Relaxed structures from a DFT study of CuO(acac) adsorbed on Cu(111)

They can include metastable forms and reference structures, such as a clean host or a free molecule. Learned potentials proposed many of the starting structures, and made any amorphous part.

A slab (C5Cu65H7O3), relaxed in rev-vdW-DF2 with the first 32 atoms held:
80
Lattice="10.2041 0 0 -5.102 8.837 0 0 0 25" pbc="T T F"
Cu 1.276 0.736 6
Cu 3.826 0.736 6
Cu 6.378 0.736 6
Cu 8.929 0.736 6
Cu 0 2.946 6
Cu 2.551 2.946 6
Cu 5.102 2.946 6
Cu 7.653 2.946 6
Cu -1.276 5.155 6
Cu 1.275 5.155 6
Cu 3.826 5.155 6
Cu 6.378 5.155 6
Cu -2.551 7.364 6
Cu 0 7.364 6
Cu 2.551 7.364 6
Cu 5.102 7.364 6
Cu 0 0 8.083
Cu 2.551 0 8.083
Cu 5.102 0 8.083
Cu 7.653 0 8.083
Cu -1.276 2.209 8.083
Cu 1.275 2.209 8.083
Cu 3.826 2.209 8.083
Cu 6.378 2.209 8.083
Cu -2.551 4.418 8.083
Cu 0 4.418 8.083
Cu 2.551 4.418 8.083
Cu 5.102 4.418 8.083
Cu -3.827 6.628 8.083
Cu -1.276 6.628 8.083
Cu 1.276 6.628 8.083
Cu 3.826 6.628 8.083
Cu -0.026 1.496 10.126
Cu 5.075 1.469 10.146
Cu -1.298 3.698 10.133
Cu 3.801 3.7 10.145
Cu 6.358 3.696 10.135
Cu -2.572 5.909 10.131
Cu -3.852 8.115 10.135
Cu 3.805 8.118 10.129
Cu 2.54 1.474 10.155
Cu 7.609 1.481 10.169
Cu 1.238 3.722 10.159
Cu -0.015 5.926 10.21
Cu 2.519 5.884 10.181
Cu 5.062 5.899 10.16
Cu -1.295 8.113 10.165
Cu 1.241 8.112 10.156
Cu 5.097 2.981 12.138
Cu 2.57 7.389 12.139
Cu 1.211 0.755 12.196
Cu 8.922 0.754 12.198
Cu -0.051 2.952 12.195
Cu 2.499 2.956 12.16
Cu 7.636 2.977 12.205
Cu -1.34 5.163 12.19
Cu 6.357 5.176 12.192
Cu -2.629 7.359 12.179
Cu 5.073 7.387 12.206
Cu 3.701 0.778 12.261
Cu 6.426 0.776 12.254
Cu 1.223 5.15 12.311
Cu 3.835 5.161 12.274
Cu -0.065 7.371 12.283
O 5.07 0.098 13.546
Cu 5.063 1.75 14.321
O 1.391 5.678 14.256
H 2.96 3.7 14.358
C 3.416 4.616 14.76
C 2.498 5.699 14.892
O 5.304 3.3 15.284
C 4.697 4.433 15.327
H 3.473 7.572 15.282
H 5.426 6.471 15.426
C 2.724 6.913 15.755
H 1.781 7.468 15.821
H 6.542 5.214 16.044
C 5.493 5.529 15.987
H 3.089 6.659 16.759
H 5.129 5.715 17.009

A slab (C5Cu65H7O3), relaxed in rev-vdW-DF2 with the first 32 atoms held:
80
Lattice="10.2041 0 0 -5.102 8.837 0 0 0 25" pbc="T T F"
Cu 1.276 0.736 6
Cu 3.826 0.736 6
Cu 6.378 0.736 6
Cu 8.929 0.736 6
Cu 0 2.946 6
Cu 2.551 2.946 6
Cu 5.102 2.946 6
Cu 7.653 2.946 6
Cu -1.276 5.155 6
Cu 1.275 5.155 6
Cu 3.826 5.155 6
Cu 6.378 5.155 6
Cu -2.551 7.364 6
Cu 0 7.364 6
Cu 2.551 7.364 6
Cu 5.102 7.364 6
Cu 0 0 8.083
Cu 2.551 0 8.083
Cu 5.102 0 8.083
Cu 7.653 0 8.083
Cu -1.276 2.209 8.083
Cu 1.275 2.209 8.083
Cu 3.826 2.209 8.083
Cu 6.378 2.209 8.083
Cu -2.551 4.418 8.083
Cu 0 4.418 8.083
Cu 2.551 4.418 8.083
Cu 5.102 4.418 8.083
Cu -3.827 6.628 8.083
Cu -1.276 6.628 8.083
Cu 1.276 6.628 8.083
Cu 3.826 6.628 8.083
Cu 2.531 1.48 10.146
Cu 7.63 1.486 10.137
Cu 1.237 3.701 10.142
Cu 3.805 3.703 10.13
Cu 6.36 3.698 10.128
Cu 5.079 5.908 10.135
Cu 1.257 8.116 10.13
Cu 3.81 8.113 10.124
Cu -0.033 1.505 10.156
Cu 5.064 1.479 10.162
Cu -1.296 3.703 10.165
Cu -2.552 5.907 10.21
Cu -0.03 5.895 10.16
Cu 2.508 5.9 10.168
Cu -3.838 8.095 10.158
Cu -1.321 8.12 10.182
Cu 2.55 2.975 12.129
Cu 0.005 7.422 12.138
Cu 1.23 0.747 12.155
Cu 8.881 0.731 12.192
Cu 6.353 0.758 12.205
Cu 7.584 2.935 12.179
Cu 5.08 2.978 12.188
Cu 3.811 5.18 12.205
Cu 6.322 5.152 12.191
Cu 2.536 7.408 12.196
Cu 5.05 7.375 12.196
Cu 3.808 0.793 12.285
Cu -0.057 2.877 12.255
Cu -1.329 5.157 12.291
Cu 1.3 5.242 12.254
Cu -2.615 7.374 12.307
O 0.054 4.387 13.55
Cu 1.494 3.569 14.315
O -2.116 7.26 14.27
H 2.108 0.788 14.354
C 3.139 0.713 14.729
C -1.515 8.203 14.884
H 0.592 8.02 15.236
C 3.646 1.911 15.284
O 2.974 3.008 15.256
H 5.758 1.429 15.399
C -0.356 7.78 15.749
C 5.007 2.042 15.914
H 5.31 3.095 15.876
H -0.401 6.692 15.874
H -0.346 8.28 16.725
H 4.974 1.732 16.97

A slab (C5Cu65H7O3), relaxed in rev-vdW-DF2 with the first 32 atoms held:
80
Lattice="10.2041 0 0 -5.102 8.837 0 0 0 25" pbc="T T F"
Cu 1.276 0.736 6
Cu 3.826 0.736 6
Cu 6.378 0.736 6
Cu 8.929 0.736 6
Cu 0 2.946 6
Cu 2.551 2.946 6
Cu 5.102 2.946 6
Cu 7.653 2.946 6
Cu -1.276 5.155 6
Cu 1.275 5.155 6
Cu 3.826 5.155 6
Cu 6.378 5.155 6
Cu -2.551 7.364 6
Cu 0 7.364 6
Cu 2.551 7.364 6
Cu 5.102 7.364 6
Cu 0 0 8.083
Cu 2.551 0 8.083
Cu 5.102 0 8.083
Cu 7.653 0 8.083
Cu -1.276 2.209 8.083
Cu 1.275 2.209 8.083
Cu 3.826 2.209 8.083
Cu 6.378 2.209 8.083
Cu -2.551 4.418 8.083
Cu 0 4.418 8.083
Cu 2.551 4.418 8.083
Cu 5.102 4.418 8.083
Cu -3.827 6.628 8.083
Cu -1.276 6.628 8.083
Cu 1.276 6.628 8.083
Cu 3.826 6.628 8.083
Cu -0.022 1.488 10.123
Cu 2.528 1.488 10.139
Cu 5.079 1.479 10.138
Cu 1.254 3.701 10.134
Cu 3.802 3.697 10.132
Cu -3.853 8.107 10.145
Cu -1.301 8.112 10.14
Cu 7.621 1.511 10.173
Cu -1.308 3.701 10.168
Cu 6.358 3.692 10.155
Cu -2.574 5.894 10.155
Cu -0.044 5.899 10.172
Cu 2.52 5.936 10.161
Cu 5.088 5.902 10.163
Cu 1.269 8.107 10.16
Cu 3.788 8.105 10.164
Cu 1.251 0.764 12.189
Cu 3.787 0.753 12.207
Cu 6.328 0.763 12.189
Cu 8.927 0.785 12.151
Cu 0.012 2.947 12.178
Cu 5.026 2.93 12.179
Cu 2.519 2.957 12.213
Cu 3.771 5.15 12.178
Cu 1.258 5.156 12.187
Cu 6.264 5.162 12.213
Cu -2.57 7.411 12.188
Cu -0.039 7.397 12.181
Cu 5.083 7.401 12.215
Cu 7.608 2.916 12.302
Cu -1.234 5.207 12.276
Cu 2.522 7.366 12.325
O -2.555 4.475 13.541
O 2.438 7.937 14.264
Cu -2.913 6.066 14.35
H 4.724 6.862 14.403
C 4.696 7.853 14.886
C 3.394 8.411 14.972
O -3.206 7.595 15.33
H 8.359 1.678 15.363
C -4.288 8.291 15.432
H 0.476 1.588 15.611
C 8.115 0.725 15.866
H 7.028 0.701 16.011
C 1.008 0.777 16.126
H 2.08 1.003 16.151
H 8.625 0.71 16.836
H 0.639 0.733 17.163

A slab (C5Cu65H7O3), relaxed in rev-vdW-DF2 with the first 32 atoms held:
80
Lattice="10.2041 0 0 -5.102 8.837 0 0 0 25" pbc="T T F"
Cu 1.276 0.736 6
Cu 3.826 0.736 6
Cu 6.378 0.736 6
Cu 8.929 0.736 6
Cu 0 2.946 6
Cu 2.551 2.946 6
Cu 5.102 2.946 6
Cu 7.653 2.946 6
Cu -1.276 5.155 6
Cu 1.275 5.155 6
Cu 3.826 5.155 6
Cu 6.378 5.155 6
Cu -2.551 7.364 6
Cu 0 7.364 6
Cu 2.551 7.364 6
Cu 5.102 7.364 6
Cu 0 0 8.083
Cu 2.551 0 8.083
Cu 5.102 0 8.083
Cu 7.653 0 8.083
Cu -1.276 2.209 8.083
Cu 1.275 2.209 8.083
Cu 3.826 2.209 8.083
Cu 6.378 2.209 8.083
Cu -2.551 4.418 8.083
Cu 0 4.418 8.083
Cu 2.551 4.418 8.083
Cu 5.102 4.418 8.083
Cu -3.827 6.628 8.083
Cu -1.276 6.628 8.083
Cu 1.276 6.628 8.083
Cu 3.826 6.628 8.083
Cu -0.028 1.498 10.126
Cu 5.078 1.47 10.149
Cu 1.246 3.7 10.134
Cu 3.797 3.693 10.132
Cu 2.52 5.908 10.127
Cu -3.856 8.116 10.129
Cu 3.802 8.117 10.134
Cu 2.541 1.476 10.17
Cu 7.611 1.478 10.157
Cu -1.292 3.722 10.158
Cu 6.353 3.703 10.151
Cu -2.571 5.885 10.189
Cu -0.048 5.928 10.213
Cu 5.088 5.901 10.16
Cu -1.29 8.115 10.165
Cu 1.244 8.114 10.163
Cu 5.047 2.982 12.14
Cu -2.634 7.388 12.142
Cu 1.212 0.756 12.202
Cu 8.923 0.752 12.192
Cu -0.017 2.951 12.196
Cu 2.502 2.975 12.211
Cu 7.637 2.958 12.156
Cu 1.275 5.166 12.189
Cu 3.777 5.174 12.189
Cu 2.563 7.361 12.177
Cu 5.064 7.388 12.208
Cu 3.705 0.772 12.269
Cu 6.431 0.783 12.257
Cu -1.288 5.149 12.317
Cu 6.304 5.164 12.281
Cu -0.016 7.37 12.289
O 5.08 0.097 13.549
Cu 5.068 1.752 14.322
O -1.449 5.64 14.278
H 7.168 3.682 14.377
C 6.713 4.604 14.764
C -2.564 5.682 14.897
O 4.82 3.299 15.287
C 5.428 4.432 15.325
H -3.552 7.553 15.265
H 4.691 6.467 15.393
C -2.795 6.908 15.742
H -1.855 7.471 15.796
H 3.585 5.217 16.041
C 4.632 5.535 15.972
H -3.151 6.664 16.751
H 5.002 5.743 16.988

A slab (C5Cu65H7O3), relaxed in rev-vdW-DF2 with the first 32 atoms held:
80
Lattice="10.2041 0 0 -5.102 8.837 0 0 0 25" pbc="T T F"
Cu 1.276 0.736 6
Cu 3.826 0.736 6
Cu 6.378 0.736 6
Cu 8.929 0.736 6
Cu 0 2.946 6
Cu 2.551 2.946 6
Cu 5.102 2.946 6
Cu 7.653 2.946 6
Cu -1.276 5.155 6
Cu 1.275 5.155 6
Cu 3.826 5.155 6
Cu 6.378 5.155 6
Cu -2.551 7.364 6
Cu 0 7.364 6
Cu 2.551 7.364 6
Cu 5.102 7.364 6
Cu 0 0 8.083
Cu 2.551 0 8.083
Cu 5.102 0 8.083
Cu 7.653 0 8.083
Cu -1.276 2.209 8.083
Cu 1.275 2.209 8.083
Cu 3.826 2.209 8.083
Cu 6.378 2.209 8.083
Cu -2.551 4.418 8.083
Cu 0 4.418 8.083
Cu 2.551 4.418 8.083
Cu 5.102 4.418 8.083
Cu -3.827 6.628 8.083
Cu -1.276 6.628 8.083
Cu 1.276 6.628 8.083
Cu 3.826 6.628 8.083
Cu -0.033 1.496 10.131
Cu 2.528 1.479 10.141
Cu 5.076 1.475 10.142
Cu -1.293 3.703 10.128
Cu 1.253 3.698 10.143
Cu 6.354 3.691 10.134
Cu -2.573 5.9 10.127
Cu -3.853 8.113 10.135
Cu 3.798 8.118 10.14
Cu 7.605 1.48 10.175
Cu 3.795 3.711 10.177
Cu -0.022 5.941 10.175
Cu 2.546 5.895 10.176
Cu 5.054 5.897 10.175
Cu -1.294 8.106 10.15
Cu 1.242 8.118 10.172
Cu 5.097 2.981 12.141
Cu 1.2 0.75 12.191
Cu 3.686 0.724 12.171
Cu 8.913 0.76 12.202
Cu 2.5 2.947 12.204
Cu -0.034 2.973 12.199
Cu 7.657 2.992 12.191
Cu -1.3 5.178 12.196
Cu 1.241 5.181 12.184
Cu 6.363 5.173 12.166
Cu -2.627 7.344 12.168
Cu 2.552 7.372 12.18
Cu 5.067 7.392 12.2
Cu 6.421 0.802 12.285
Cu -0.048 7.374 12.337
Cu 3.817 5.167 12.43
O 5.058 0.197 13.53
Cu 4.303 1.774 14.265
C 4.035 4.96 14.75
O 2.864 2.878 14.939
O 5.677 3.226 15.011
C 2.884 4.152 15.01
C 5.362 4.444 15.033
H 3.905 6.027 14.956
H 0.74 4.264 15.113
H 6.232 6.442 15.087
H -2.795 5.084 15.201
H 1.559 5.867 15.178
C 1.617 4.813 15.483
C 6.409 5.434 15.488
H 1.597 4.773 16.586
H 6.37 5.492 16.59
